Relaxed structures from a DFT study of these cases:
- a single Ir adatom on bare β-Mo2N(001)
- a 2-atom Ir cluster on bare β-Mo2N(001)
- a 3-atom Ir cluster on bare β-Mo2N(001)
- a 4-atom Ir cluster on bare β-Mo2N(001)
- a 5-atom Ir cluster on bare β-Mo2N(001)
- a 6-atom Ir cluster on bare β-Mo2N(001)

They can include metastable forms and reference structures, such as a clean host or a free molecule. Learned potentials proposed many of the starting structures, and made any amorphous part.

A slab (Ir6Mo64N32), relaxed in PBEsol with the first 48 atoms held:
102
Lattice="12.0144 0 0 0 12.0144 0 0 0 24.9" pbc="T T F"
Mo 3.004 0 2
Mo 9.011 0 2
Mo 0 3.004 2
Mo 6.007 3.004 2
Mo 3.004 6.007 2
Mo 9.011 6.007 2
Mo 0 9.011 2
Mo 6.007 9.011 2
N 4.505 1.502 2.11
N 10.513 1.502 2.11
N 1.502 4.505 2.11
N 7.509 4.505 2.11
N 4.505 7.509 2.11
N 10.513 7.509 2.11
N 1.502 10.513 2.11
N 7.509 10.513 2.11
Mo 0 0 2.221
Mo 6.007 0 2.221
Mo 3.004 3.004 2.221
Mo 9.011 3.004 2.221
Mo 0 6.007 2.221
Mo 6.007 6.007 2.221
Mo 3.004 9.011 2.221
Mo 9.011 9.011 2.221
Mo 1.502 1.502 3.975
Mo 7.509 1.502 3.975
Mo 4.505 4.505 3.975
Mo 10.513 4.505 3.975
Mo 1.502 7.509 3.975
Mo 7.509 7.509 3.975
Mo 4.505 10.513 3.975
Mo 10.513 10.513 3.975
N 3.004 0 4.085
N 9.011 0 4.085
N 0 3.004 4.085
N 6.007 3.004 4.085
N 3.004 6.007 4.085
N 9.011 6.007 4.085
N 0 9.011 4.085
N 6.007 9.011 4.085
Mo 4.505 1.502 4.196
Mo 10.513 1.502 4.196
Mo 1.502 4.505 4.196
Mo 7.509 4.505 4.196
Mo 4.505 7.509 4.196
Mo 10.513 7.509 4.196
Mo 1.502 10.513 4.196
Mo 7.509 10.513 4.196
Mo 0.002 0.002 5.855
N 4.502 4.503 6.046
N 7.515 7.515 6.045
Mo 6.008 0.001 6.068
N 1.495 1.496 6.086
N 7.502 1.517 6.056
Mo 8.973 3.043 6.143
N 10.499 4.513 6.056
Mo 0.001 6.009 6.069
Mo 6.008 6.009 6.124
N 1.516 7.504 6.056
Mo 3.043 8.973 6.143
N 4.513 10.5 6.056
N 10.523 10.524 6.085
Mo 3.058 0.039 6.205
Mo 2.993 2.992 6.161
Mo 6.037 3.048 6.249
Mo 0.038 3.058 6.206
Mo 3.048 6.038 6.249
Mo 8.97 5.98 6.247
Mo 5.98 8.97 6.248
Mo 9.025 9.026 6.159
Mo 11.98 8.961 6.206
Mo 8.961 11.981 6.207
N 0.003 0.004 7.86
Mo 7.498 4.52 7.95
Mo 4.544 1.458 8.025
Mo 1.459 4.543 8.025
Mo 4.535 4.534 8.012
Mo 4.519 7.499 7.95
Mo 7.484 7.484 8.011
Mo 10.558 7.473 8.025
Mo 7.473 10.559 8.024
Mo 10.624 1.398 8.123
Mo 7.668 1.461 8.064
Mo 1.681 1.68 8.109
Mo 10.559 4.352 8.064
Mo 1.46 7.668 8.064
Mo 10.337 10.338 8.107
Mo 1.397 10.624 8.123
Mo 4.351 10.56 8.065
N 6.01 0.003 8.161
N 0.003 6.009 8.161
N 3.121 3.12 8.301
N 8.948 3.072 8.287
N 6.009 6.01 8.327
N 3.071 8.949 8.287
N 8.898 8.898 8.301
Ir 2.947 0.058 9.626
Ir 0.06 2.948 9.625
Ir 11.96 9.073 9.621
Ir 9.073 11.96 9.622
Ir 11.167 0.853 10.555
Ir 0.85 11.167 10.555

A slab (Ir6Mo64N32), relaxed in PBEsol with the first 48 atoms held:
102
Lattice="12.0144 0 0 0 12.0144 0 0 0 24.9" pbc="T T F"
Mo 3.004 0 2
Mo 9.011 0 2
Mo 0 3.004 2
Mo 6.007 3.004 2
Mo 3.004 6.007 2
Mo 9.011 6.007 2
Mo 0 9.011 2
Mo 6.007 9.011 2
N 4.505 1.502 2.11
N 10.513 1.502 2.11
N 1.502 4.505 2.11
N 7.509 4.505 2.11
N 4.505 7.509 2.11
N 10.513 7.509 2.11
N 1.502 10.513 2.11
N 7.509 10.513 2.11
Mo 0 0 2.221
Mo 6.007 0 2.221
Mo 3.004 3.004 2.221
Mo 9.011 3.004 2.221
Mo 0 6.007 2.221
Mo 6.007 6.007 2.221
Mo 3.004 9.011 2.221
Mo 9.011 9.011 2.221
Mo 1.502 1.502 3.975
Mo 7.509 1.502 3.975
Mo 4.505 4.505 3.975
Mo 10.513 4.505 3.975
Mo 1.502 7.509 3.975
Mo 7.509 7.509 3.975
Mo 4.505 10.513 3.975
Mo 10.513 10.513 3.975
N 3.004 0 4.085
N 9.011 0 4.085
N 0 3.004 4.085
N 6.007 3.004 4.085
N 3.004 6.007 4.085
N 9.011 6.007 4.085
N 0 9.011 4.085
N 6.007 9.011 4.085
Mo 4.505 1.502 4.196
Mo 10.513 1.502 4.196
Mo 1.502 4.505 4.196
Mo 7.509 4.505 4.196
Mo 4.505 7.509 4.196
Mo 10.513 7.509 4.196
Mo 1.502 10.513 4.196
Mo 7.509 10.513 4.196
Mo 9.007 9.015 5.855
N 1.5 1.501 6.044
N 4.507 4.508 6.044
Mo 5.971 0.037 6.13
N 7.494 1.507 6.057
Mo 3.009 2.998 6.116
Mo 9.004 2.997 6.12
N 10.516 4.499 6.058
Mo 0.054 5.954 6.133
N 1.509 7.506 6.058
N 7.509 7.509 6.082
Mo 3.011 9.018 6.12
N 4.501 10.528 6.057
N 10.513 10.514 6.082
Mo 9.041 0.043 6.212
Mo 0.022 3.021 6.245
Mo 8.915 5.911 6.204
Mo 2.987 5.986 6.245
Mo 6.011 6.007 6.171
Mo 5.965 8.981 6.212
Mo 0.097 9.107 6.204
Mo 0 12.011 6.17
Mo 3.033 0.045 6.253
Mo 5.963 2.975 6.253
N 9.051 8.972 7.841
Mo 4.488 1.518 7.947
Mo 1.517 4.491 7.939
Mo 10.525 7.498 7.932
Mo 1.507 1.545 8.011
Mo 4.463 4.501 8.01
Mo 7.572 4.524 8.045
Mo 1.483 10.45 8.045
Mo 7.544 1.367 8.071
Mo 10.465 1.525 8.053
Mo 10.438 4.63 8.06
Mo 7.32 7.367 8.115
Mo 1.378 7.584 8.06
Mo 4.483 7.557 8.053
Mo 7.661 10.363 8.078
Mo 4.642 10.477 8.071
Mo 10.656 10.702 8.115
N 9.006 3.021 8.22
N 2.987 9.017 8.219
N 0.109 0.107 8.318
N 5.936 0.072 8.268
N 3.005 3.002 8.32
N 0.088 5.92 8.255
N 5.9 5.899 8.318
Ir 9.099 6.396 9.592
Ir 11.628 8.924 9.593
Ir 6.058 9.007 9.646
Ir 9.016 11.967 9.646
Ir 8.176 9.849 10.531
Ir 9.83 8.194 11.074

A slab (Ir6Mo64N32), relaxed in PBEsol with the first 48 atoms held:
102
Lattice="12.0144 0 0 0 12.0144 0 0 0 24.9" pbc="T T F"
Mo 3.004 0 2
Mo 9.011 0 2
Mo 0 3.004 2
Mo 6.007 3.004 2
Mo 3.004 6.007 2
Mo 9.011 6.007 2
Mo 0 9.011 2
Mo 6.007 9.011 2
N 4.505 1.502 2.11
N 10.513 1.502 2.11
N 1.502 4.505 2.11
N 7.509 4.505 2.11
N 4.505 7.509 2.11
N 10.513 7.509 2.11
N 1.502 10.513 2.11
N 7.509 10.513 2.11
Mo 0 0 2.221
Mo 6.007 0 2.221
Mo 3.004 3.004 2.221
Mo 9.011 3.004 2.221
Mo 0 6.007 2.221
Mo 6.007 6.007 2.221
Mo 3.004 9.011 2.221
Mo 9.011 9.011 2.221
Mo 1.502 1.502 3.975
Mo 7.509 1.502 3.975
Mo 4.505 4.505 3.975
Mo 10.513 4.505 3.975
Mo 1.502 7.509 3.975
Mo 7.509 7.509 3.975
Mo 4.505 10.513 3.975
Mo 10.513 10.513 3.975
N 3.004 0 4.085
N 9.011 0 4.085
N 0 3.004 4.085
N 6.007 3.004 4.085
N 3.004 6.007 4.085
N 9.011 6.007 4.085
N 0 9.011 4.085
N 6.007 9.011 4.085
Mo 4.505 1.502 4.196
Mo 10.513 1.502 4.196
Mo 1.502 4.505 4.196
Mo 7.509 4.505 4.196
Mo 4.505 7.509 4.196
Mo 10.513 7.509 4.196
Mo 1.502 10.513 4.196
Mo 7.509 10.513 4.196
N 1.497 1.478 6.034
N 7.496 1.514 6.039
Mo 3.047 2.957 6.035
N 10.513 4.498 6.035
Mo 0.005 6.054 6.023
N 10.48 10.532 6.027
Mo 11.975 0.006 6.114
Mo 9.026 2.986 6.116
N 4.526 4.521 6.086
N 1.495 7.548 6.145
N 7.506 7.492 6.065
Mo 9.001 9.009 6.122
N 4.503 10.501 6.059
Mo 6.015 12.006 6.126
Mo 8.979 0.006 6.246
Mo 3.062 0.062 6.209
Mo 11.901 2.893 6.16
Mo 6.075 5.936 6.21
Mo 8.998 5.956 6.212
Mo 3.096 6.118 6.224
Mo 2.919 9.062 6.19
Mo 5.976 3.017 6.285
Mo 6.059 9.048 6.258
Mo 11.955 8.997 6.27
Mo 1.43 4.329 7.83
Mo 4.521 1.529 7.894
Mo 4.543 7.594 7.904
Mo 7.524 10.514 7.929
Mo 7.491 1.507 7.999
Mo 10.518 1.518 8.005
Mo 1.349 1.567 8.043
Mo 10.524 4.311 8.05
Mo 7.7 4.543 8.045
Mo 10.489 7.467 7.951
Mo 10.497 10.491 8.026
Mo 4.179 4.53 8.102
N 11.869 5.904 8.073
Mo 7.705 7.503 8.092
Mo 4.592 10.704 8.073
N 3.003 2.849 8.164
Mo 1.636 10.875 8.196
N 11.909 0.028 8.262
N 6.087 0.052 8.329
N 8.963 2.911 8.301
N 9.004 9.077 8.281
Mo 1.64 6.854 8.418
Ir 0.347 8.884 8.935
Ir 5.811 6.023 9.334
N 7.756 5.977 9.354
Ir 3.058 8.905 9.379
N 3.114 10.896 9.376
Ir 0.084 3.131 9.69
Ir 3.546 6.577 10.134
Ir 1.746 4.942 10.171

A slab (Ir6Mo64N32, net moment 0.6 μB), relaxed in r2SCAN+rVV10 with the first 48 atoms held:
102
Lattice="12.0144 0 0 0 12.0144 0 0 0 24.9" pbc="T T F"
Mo 3.004 0 2
Mo 9.011 0 2
Mo 0 3.004 2
Mo 6.007 3.004 2
Mo 3.004 6.007 2
Mo 9.011 6.007 2
Mo 0 9.011 2
Mo 6.007 9.011 2
N 4.505 1.502 2.11
N 10.513 1.502 2.11
N 1.502 4.505 2.11
N 7.509 4.505 2.11
N 4.505 7.509 2.11
N 10.513 7.509 2.11
N 1.502 10.513 2.11
N 7.509 10.513 2.11
Mo 0 0 2.221
Mo 6.007 0 2.221
Mo 3.004 3.004 2.221
Mo 9.011 3.004 2.221
Mo 0 6.007 2.221
Mo 6.007 6.007 2.221
Mo 3.004 9.011 2.221
Mo 9.011 9.011 2.221
Mo 1.502 1.502 3.975
Mo 7.509 1.502 3.975
Mo 4.505 4.505 3.975
Mo 10.513 4.505 3.975
Mo 1.502 7.509 3.975
Mo 7.509 7.509 3.975
Mo 4.505 10.513 3.975
Mo 10.513 10.513 3.975
N 3.004 0 4.085
N 9.011 0 4.085
N 0 3.004 4.085
N 6.007 3.004 4.085
N 3.004 6.007 4.085
N 9.011 6.007 4.085
N 0 9.011 4.085
N 6.007 9.011 4.085
Mo 4.505 1.502 4.196
Mo 10.513 1.502 4.196
Mo 1.502 4.505 4.196
Mo 7.509 4.505 4.196
Mo 4.505 7.509 4.196
Mo 10.513 7.509 4.196
Mo 1.502 10.513 4.196
Mo 7.509 10.513 4.196
Mo 0 0 5.861
Mo 6.007 -0.001 6.041
Mo -0.001 6.007 6.041
N 1.488 1.489 6.098
N 7.498 1.516 6.074
N 4.497 4.497 6.06
N 10.497 4.515 6.074
Mo 6.008 6.008 6.139
N 1.516 7.499 6.074
N 7.516 7.517 6.06
N 4.514 10.498 6.074
N 10.525 10.525 6.098
Mo 3.062 0.043 6.234
Mo 2.988 2.988 6.17
Mo 8.97 3.045 6.165
Mo 0.043 3.062 6.234
Mo 3.044 8.97 6.165
Mo 9.028 9.028 6.171
Mo 11.974 8.954 6.235
Mo 8.954 11.974 6.235
Mo 6.044 3.058 6.278
Mo 3.058 6.044 6.278
Mo 8.958 5.971 6.279
Mo 5.971 8.958 6.279
N 0.001 0.001 7.881
Mo 4.547 1.451 8.041
Mo 1.451 4.547 8.041
Mo 4.539 4.539 8.037
Mo 7.502 4.514 7.976
Mo 4.514 7.502 7.976
Mo 7.476 7.476 8.037
Mo 10.566 7.468 8.042
Mo 7.468 10.566 8.042
N 6.008 0.001 8.143
Mo 7.693 1.455 8.097
Mo 1.698 1.698 8.124
Mo 10.56 4.323 8.098
N 0.001 6.008 8.143
Mo 1.455 7.693 8.097
Mo 10.317 10.317 8.125
Mo 4.322 10.56 8.098
Mo 10.635 1.382 8.185
Mo 1.382 10.635 8.185
N 3.134 3.134 8.338
N 8.949 3.066 8.337
N 3.066 8.949 8.337
N 8.882 8.882 8.339
N 6.008 6.008 8.377
Ir 2.946 0.065 9.674
Ir 0.065 2.947 9.674
Ir 11.951 9.071 9.673
Ir 9.071 11.951 9.673
Ir 11.164 0.852 10.621
Ir 0.852 11.165 10.621

A slab (Ir6Mo64N32), relaxed in RPBE with the first 48 atoms held:
102
Lattice="12.0144 0 0 0 12.0144 0 0 0 24.9" pbc="T T F"
Mo 3.004 0 2
Mo 9.011 0 2
Mo 0 3.004 2
Mo 6.007 3.004 2
Mo 3.004 6.007 2
Mo 9.011 6.007 2
Mo 0 9.011 2
Mo 6.007 9.011 2
N 4.505 1.502 2.11
N 10.513 1.502 2.11
N 1.502 4.505 2.11
N 7.509 4.505 2.11
N 4.505 7.509 2.11
N 10.513 7.509 2.11
N 1.502 10.513 2.11
N 7.509 10.513 2.11
Mo 0 0 2.221
Mo 6.007 0 2.221
Mo 3.004 3.004 2.221
Mo 9.011 3.004 2.221
Mo 0 6.007 2.221
Mo 6.007 6.007 2.221
Mo 3.004 9.011 2.221
Mo 9.011 9.011 2.221
Mo 1.502 1.502 3.975
Mo 7.509 1.502 3.975
Mo 4.505 4.505 3.975
Mo 10.513 4.505 3.975
Mo 1.502 7.509 3.975
Mo 7.509 7.509 3.975
Mo 4.505 10.513 3.975
Mo 10.513 10.513 3.975
N 3.004 0 4.085
N 9.011 0 4.085
N 0 3.004 4.085
N 6.007 3.004 4.085
N 3.004 6.007 4.085
N 9.011 6.007 4.085
N 0 9.011 4.085
N 6.007 9.011 4.085
Mo 4.505 1.502 4.196
Mo 10.513 1.502 4.196
Mo 1.502 4.505 4.196
Mo 7.509 4.505 4.196
Mo 4.505 7.509 4.196
Mo 10.513 7.509 4.196
Mo 1.502 10.513 4.196
Mo 7.509 10.513 4.196
Mo 0 0 5.95
N 1.494 1.494 6.144
N 7.505 1.514 6.115
N 4.499 4.5 6.107
N 10.5 4.51 6.115
N 1.514 7.505 6.115
N 7.515 7.515 6.107
N 4.51 10.501 6.115
N 10.521 10.521 6.144
Mo 6.007 0 6.17
Mo 2.987 2.987 6.244
Mo 8.982 3.033 6.23
Mo 0 6.007 6.17
Mo 6.007 6.007 6.206
Mo 3.033 8.982 6.23
Mo 9.027 9.027 6.244
Mo 3.052 0.033 6.278
Mo 6.038 3.045 6.325
Mo 0.033 3.052 6.278
Mo 3.045 6.038 6.325
Mo 8.969 5.976 6.325
Mo 5.976 8.969 6.325
Mo 11.982 8.963 6.278
Mo 8.963 11.982 6.278
N 0 0 8
Mo 4.529 1.461 8.142
Mo 1.461 4.529 8.142
Mo 4.537 4.537 8.107
Mo 7.501 4.514 8.061
Mo 4.514 7.501 8.061
Mo 7.478 7.478 8.107
Mo 10.554 7.487 8.142
Mo 7.487 10.554 8.142
Mo 7.669 1.443 8.171
Mo 1.671 1.671 8.209
Mo 10.572 4.346 8.171
Mo 1.443 7.669 8.171
Mo 10.345 10.345 8.209
Mo 4.346 10.572 8.171
N 6.007 0 8.308
Mo 10.616 1.398 8.32
N 0 6.007 8.308
Mo 1.398 10.616 8.32
N 3.12 3.12 8.439
N 8.946 3.068 8.424
N 3.069 8.946 8.425
N 8.895 8.895 8.439
N 6.008 6.007 8.483
Ir 2.972 0.064 9.826
Ir 0.064 2.973 9.826
Ir 11.951 9.042 9.826
Ir 9.042 11.951 9.826
Ir 11.155 0.86 10.801
Ir 0.859 11.155 10.801

A slab (Ir6Mo64N32, net moment 1.6 μB), relaxed in r2SCAN+rVV10 with the first 48 atoms held:
102
Lattice="12.0144 0 0 0 12.0144 0 0 0 24.9" pbc="T T F"
Mo 3.004 0 2
Mo 9.011 0 2
Mo 0 3.004 2
Mo 6.007 3.004 2
Mo 3.004 6.007 2
Mo 9.011 6.007 2
Mo 0 9.011 2
Mo 6.007 9.011 2
N 4.505 1.502 2.11
N 10.513 1.502 2.11
N 1.502 4.505 2.11
N 7.509 4.505 2.11
N 4.505 7.509 2.11
N 10.513 7.509 2.11
N 1.502 10.513 2.11
N 7.509 10.513 2.11
Mo 0 0 2.221
Mo 6.007 0 2.221
Mo 3.004 3.004 2.221
Mo 9.011 3.004 2.221
Mo 0 6.007 2.221
Mo 6.007 6.007 2.221
Mo 3.004 9.011 2.221
Mo 9.011 9.011 2.221
Mo 1.502 1.502 3.975
Mo 7.509 1.502 3.975
Mo 4.505 4.505 3.975
Mo 10.513 4.505 3.975
Mo 1.502 7.509 3.975
Mo 7.509 7.509 3.975
Mo 4.505 10.513 3.975
Mo 10.513 10.513 3.975
N 3.004 0 4.085
N 9.011 0 4.085
N 0 3.004 4.085
N 6.007 3.004 4.085
N 3.004 6.007 4.085
N 9.011 6.007 4.085
N 0 9.011 4.085
N 6.007 9.011 4.085
Mo 4.505 1.502 4.196
Mo 10.513 1.502 4.196
Mo 1.502 4.505 4.196
Mo 7.509 4.505 4.196
Mo 4.505 7.509 4.196
Mo 10.513 7.509 4.196
Mo 1.502 10.513 4.196
Mo 7.509 10.513 4.196
Mo 9.004 9.017 5.857
N 1.496 1.497 6.057
N 7.492 1.508 6.074
Mo 3.01 2.998 6.126
Mo 9.008 2.994 6.079
N 4.508 4.509 6.057
N 10.516 4.5 6.078
N 1.505 7.503 6.077
N 7.513 7.511 6.094
Mo 3.013 9.011 6.08
N 4.497 10.527 6.075
N 10.509 10.507 6.095
Mo 5.97 0.037 6.154
Mo 9.043 0.044 6.242
Mo 8.908 5.899 6.23
Mo 0.053 5.954 6.172
Mo 6.015 6.011 6.181
Mo 5.963 8.98 6.242
Mo 0.108 9.115 6.23
Mo 12.012 12.007 6.18
Mo 3.042 0.055 6.285
Mo 0.033 3.028 6.274
Mo 5.953 2.966 6.286
Mo 2.981 5.976 6.274
N 9.05 8.971 7.856
Mo 1.508 1.549 8.035
Mo 4.49 1.519 7.97
Mo 1.517 4.491 7.967
Mo 4.459 4.5 8.035
Mo 10.507 7.514 7.97
Mo 7.54 1.327 8.105
Mo 10.456 1.521 8.068
Mo 7.587 4.519 8.053
Mo 10.447 4.66 8.098
Mo 7.307 7.348 8.131
Mo 1.348 7.574 8.097
Mo 4.487 7.567 8.067
Mo 1.489 10.436 8.053
Mo 4.683 10.482 8.106
Mo 10.675 10.716 8.132
N 9.011 3.018 8.186
N 2.99 9.012 8.187
Mo 7.678 10.345 8.151
N 5.942 0.067 8.328
N 0.09 5.917 8.325
N 0.127 0.115 8.355
N 3.008 3.001 8.369
N 5.893 5.881 8.355
Ir 9.094 6.391 9.645
Ir 11.632 8.928 9.644
Ir 6.045 8.997 9.699
Ir 9.026 11.98 9.699
Ir 8.156 9.869 10.611
Ir 9.816 8.207 11.116

A slab (Ir6Mo64N32), relaxed in RPBE with the first 48 atoms held:
102
Lattice="12.0144 0 0 0 12.0144 0 0 0 24.9" pbc="T T F"
Mo 3.004 0 2
Mo 9.011 0 2
Mo 0 3.004 2
Mo 6.007 3.004 2
Mo 3.004 6.007 2
Mo 9.011 6.007 2
Mo 0 9.011 2
Mo 6.007 9.011 2
N 4.505 1.502 2.11
N 10.513 1.502 2.11
N 1.502 4.505 2.11
N 7.509 4.505 2.11
N 4.505 7.509 2.11
N 10.513 7.509 2.11
N 1.502 10.513 2.11
N 7.509 10.513 2.11
Mo 0 0 2.221
Mo 6.007 0 2.221
Mo 3.004 3.004 2.221
Mo 9.011 3.004 2.221
Mo 0 6.007 2.221
Mo 6.007 6.007 2.221
Mo 3.004 9.011 2.221
Mo 9.011 9.011 2.221
Mo 1.502 1.502 3.975
Mo 7.509 1.502 3.975
Mo 4.505 4.505 3.975
Mo 10.513 4.505 3.975
Mo 1.502 7.509 3.975
Mo 7.509 7.509 3.975
Mo 4.505 10.513 3.975
Mo 10.513 10.513 3.975
N 3.004 0 4.085
N 9.011 0 4.085
N 0 3.004 4.085
N 6.007 3.004 4.085
N 3.004 6.007 4.085
N 9.011 6.007 4.085
N 0 9.011 4.085
N 6.007 9.011 4.085
Mo 4.505 1.502 4.196
Mo 10.513 1.502 4.196
Mo 1.502 4.505 4.196
Mo 7.509 4.505 4.196
Mo 4.505 7.509 4.196
Mo 10.513 7.509 4.196
Mo 1.502 10.513 4.196
Mo 7.509 10.513 4.196
Mo 9.005 9.017 5.941
N 1.497 1.498 6.104
N 7.498 1.505 6.117
N 4.51 4.511 6.104
N 10.514 4.503 6.126
N 1.504 7.508 6.126
N 7.511 7.511 6.141
N 4.502 10.524 6.117
N 10.511 10.511 6.141
Mo 5.978 0.03 6.214
Mo 3.01 2.997 6.196
Mo 9.006 2.995 6.228
Mo 0.035 5.972 6.233
Mo 3.012 9.015 6.228
Mo 3.035 0.041 6.332
Mo 9.041 0.039 6.282
Mo 0.025 3.022 6.323
Mo 5.966 2.972 6.332
Mo 8.925 5.914 6.272
Mo 2.985 5.982 6.323
Mo 6.016 6.015 6.256
Mo 5.968 8.98 6.282
Mo 0.094 9.097 6.272
Mo 12.007 12.005 6.256
Mo 1.517 4.49 8.05
N 9.041 8.981 7.965
Mo 1.518 1.541 8.106
Mo 4.496 1.511 8.057
Mo 4.466 4.489 8.106
Mo 10.511 7.511 8.11
Mo 7.563 1.349 8.177
Mo 10.469 1.504 8.178
Mo 7.575 4.539 8.159
Mo 10.433 4.627 8.174
Mo 7.342 7.375 8.219
Mo 1.381 7.589 8.174
Mo 4.504 7.553 8.177
Mo 1.468 10.446 8.159
Mo 4.658 10.458 8.177
Mo 10.647 10.68 8.219
Mo 7.637 10.384 8.268
N 5.945 0.062 8.41
N 9.002 3.015 8.373
N 0.094 5.913 8.405
N 2.993 9.02 8.372
N 0.113 0.104 8.456
N 3.011 2.996 8.477
N 5.904 5.894 8.456
Ir 9.102 6.389 9.805
Ir 11.633 8.919 9.805
Ir 6.027 8.985 9.858
Ir 9.036 11.995 9.859
Ir 8.168 9.853 10.766
Ir 9.838 8.183 11.36
